Relaxed structures: Fm-3m RbBr(110) on Pnma LaYO3(100)

3 cells of RbBr(110) on 2 of LaYO3(100), with [1-1-2] along [010]; the film is strained by +1.1% and −1.2% in the plane and +0.3% along its normal. The learned potential PET-MAD placed the film on the substrate, for up to three pairs of terminations. DFT then relaxed up to 6 Å on each side of the interface, with the rest of the substrate held and the rest of the film rigid, and the same atoms of each slab alone.

The interface (24 Br, 24 La, 72 O, 24 Rb and 24 Y atoms), relaxed in r2SCAN+rVV10:
168
Lattice="0 8.4871 0 -11.7352 0 0 0 0 50.4" pbc="T T F"
O -6.617 0.135 7.026
O -0.75 0.135 7.026
O -6.617 4.106 7.028
O -0.749 4.106 7.028
O -9.453 2.12 7.493
O -3.586 2.12 7.493
La -5.918 6.365 7.677
La -0.051 6.365 7.677
Y -8.633 0.098 7.886
Y -2.766 0.098 7.886
Y -8.634 4.144 7.888
Y -2.766 4.144 7.888
La -11.673 2.122 7.98
La -5.805 2.122 7.98
O -8.161 6.364 8.097
O -2.293 6.364 8.097
O -10.469 4.877 9.05
O -4.601 4.877 9.05
O -10.47 7.856 9.046
O -4.602 7.856 9.046
O -7.727 0.545 9.759
O -1.86 0.545 9.759
O -7.726 3.692 9.758
O -1.858 3.692 9.758
O -10.963 2.121 10.437
O -5.096 2.121 10.437
La -8.936 6.365 10.522
La -3.069 6.365 10.522
Y -11.706 0.01 10.841
Y -5.838 0.01 10.841
Y -11.704 4.232 10.842
Y -5.836 4.232 10.842
O -6.588 6.366 11.142
O -0.72 6.366 11.142
La -8.714 2.121 11.202
La -2.847 2.121 11.202
O -9.928 4.83 12.045
O -4.06 4.83 12.045
O -9.928 7.901 12.045
O -4.06 7.901 12.045
O -6.994 0.587 12.726
O -1.126 0.587 12.726
O -6.994 3.657 12.726
O -1.126 3.657 12.726
O -9.565 2.122 13.54
O -3.697 2.122 13.54
La -11.642 6.365 13.602
La -5.774 6.365 13.602
Y -8.801 0 13.904
Y -2.934 0 13.904
Y -8.801 4.244 13.904
Y -2.934 4.244 13.904
La -5.961 2.122 14.206
La -0.093 2.122 14.206
O -8.038 6.365 14.268
O -2.17 6.365 14.268
O -10.609 4.83 15.082
O -4.741 4.83 15.082
O -10.609 7.901 15.082
O -4.741 7.901 15.082
O -7.675 0.587 15.763
O -1.808 0.587 15.763
O -7.675 3.657 15.763
O -1.808 3.657 15.763
O -10.971 2.122 16.578
O -5.104 2.122 16.578
La -8.895 6.365 16.64
La -3.027 6.365 16.64
Y -5.868 0 16.942
Y 0 0 16.942
Y -5.868 4.244 16.942
Y 0 4.244 16.942
La -8.708 2.122 17.244
La -2.841 2.122 17.244
O -6.631 6.365 17.305
O -0.764 6.365 17.305
O -9.928 4.83 18.12
O -4.06 4.83 18.12
O -9.928 7.901 18.12
O -4.06 7.901 18.12
O -6.994 0.587 18.801
O -1.126 0.587 18.801
O -6.994 3.657 18.801
O -1.126 3.657 18.801
O -3.653 2.107 19.607
La -11.649 6.394 19.635
La -5.768 6.34 19.672
O -9.492 2.15 19.801
Y -2.913 0.005 19.974
Y -2.894 4.216 20.002
Y -8.77 4.291 20.014
Y -8.772 8.459 20.033
La -0.098 2.06 20.326
La -5.962 2.151 20.275
O -2.16 6.353 20.343
O -8.023 6.384 20.467
O -10.785 8.096 20.993
O -10.636 4.83 21.138
O -4.733 7.878 21.126
O -4.717 4.843 21.171
O -7.458 0.739 21.705
O -1.705 3.532 21.78
O -1.792 0.465 21.9
O -7.54 3.755 21.896
O -4.986 2.128 22.544
O -11.187 2.075 22.737
La -2.989 6.442 22.694
Y -11.669 4.322 22.918
Y -5.742 8.469 22.908
La -8.882 2.109 23.036
La -8.655 6.156 23.037
Y -11.578 8.34 23.015
Y -5.611 4.266 23.079
La -2.868 2.031 23.296
O -6.398 6.375 23.446
O -0.754 6.325 23.457
O -9.504 8.228 23.673
O -9.732 4.267 23.92
O -3.604 4.482 23.966
O -3.847 8.235 23.981
Br -6.685 2.335 25.317
Br -0.937 0.979 25.791
Rb -2.101 6.038 26.049
Rb -5.75 7.753 26.186
Rb -9.92 3.03 26.471
Br -8.225 5.815 26.626
Rb -6.25 4.174 28.711
Br -0.418 4.351 28.695
Br -4.045 7.018 28.831
Rb -10.118 7.164 28.823
Br -8.142 1.386 28.915
Rb -2.235 1.465 28.865
Rb -6.181 0.002 31.226
Br -0.314 0.002 31.226
Rb -10.093 2.831 31.226
Br -4.226 2.831 31.226
Br -8.137 5.66 31.226
Rb -2.27 5.66 31.226
Br -8.137 1.417 33.658
Rb -2.27 1.417 33.658
Rb -6.181 4.246 33.658
Br -0.314 4.246 33.658
Rb -10.093 7.075 33.658
Br -4.226 7.075 33.658
Rb -6.181 0.002 36.09
Br -0.314 0.002 36.09
Rb -10.093 2.831 36.09
Br -4.226 2.831 36.09
Br -8.137 5.66 36.09
Rb -2.27 5.66 36.09
Br -8.137 1.417 38.522
Rb -2.27 1.417 38.522
Rb -6.181 4.246 38.522
Br -0.314 4.246 38.522
Rb -10.093 7.075 38.522
Br -4.226 7.075 38.522
Rb -6.173 0.008 40.991
Br -0.313 0.013 40.997
Rb -10.084 2.837 40.991
Br -4.225 2.842 40.997
Br -8.136 5.671 40.997
Rb -2.261 5.666 40.991
Br -8.133 1.416 43.329
Rb -2.276 1.421 43.315
Br -0.309 4.245 43.329
Rb -6.187 4.25 43.315
Rb -10.099 7.079 43.315
Br -4.221 7.074 43.329

The strained slab of Fm-3m RbBr(110) alone (24 Br and 24 Rb atoms), relaxed in r2SCAN+rVV10:
48
Lattice="0 8.4871 0 -11.7352 0 0 0 0 30.24" pbc="T T F"
Rb -10.077 2.823 6.692
Br -4.188 2.809 6.655
Br -8.104 5.637 6.662
Rb -2.24 5.648 6.696
Rb -6.173 8.464 6.685
Br -0.273 8.476 6.66
Br -8.11 1.411 9.018
Rb -2.238 1.401 8.999
Rb -6.143 4.229 8.995
Br -0.29 4.239 9.024
Rb -10.055 7.063 9.012
Br -4.199 7.068 9.006
Rb -10.063 2.815 11.483
Br -4.195 2.815 11.483
Br -8.107 5.644 11.483
Rb -2.239 5.644 11.483
Rb -6.151 8.473 11.483
Br -0.284 8.473 11.483
Br -8.107 1.4 13.915
Rb -2.239 1.4 13.915
Rb -6.151 4.229 13.915
Br -0.284 4.229 13.915
Rb -10.063 7.058 13.915
Br -4.195 7.058 13.915
Rb -10.063 2.815 16.347
Br -4.195 2.815 16.347
Br -8.107 5.644 16.347
Rb -2.239 5.644 16.347
Rb -6.151 8.473 16.347
Br -0.284 8.473 16.347
Br -8.107 1.4 18.778
Rb -2.239 1.4 18.778
Rb -6.151 4.229 18.778
Br -0.284 4.229 18.778
Rb -10.063 7.058 18.778
Br -4.195 7.058 18.778
Rb -10.054 2.82 21.247
Rb -2.231 5.649 21.247
Rb -6.142 8.478 21.247
Br -4.194 2.825 21.254
Br -8.106 5.654 21.254
Br -0.283 8.483 21.254
Br -8.102 1.399 23.585
Rb -2.245 1.404 23.571
Rb -6.157 4.233 23.571
Br -0.279 4.228 23.585
Rb -10.069 7.062 23.571
Br -4.191 7.057 23.585
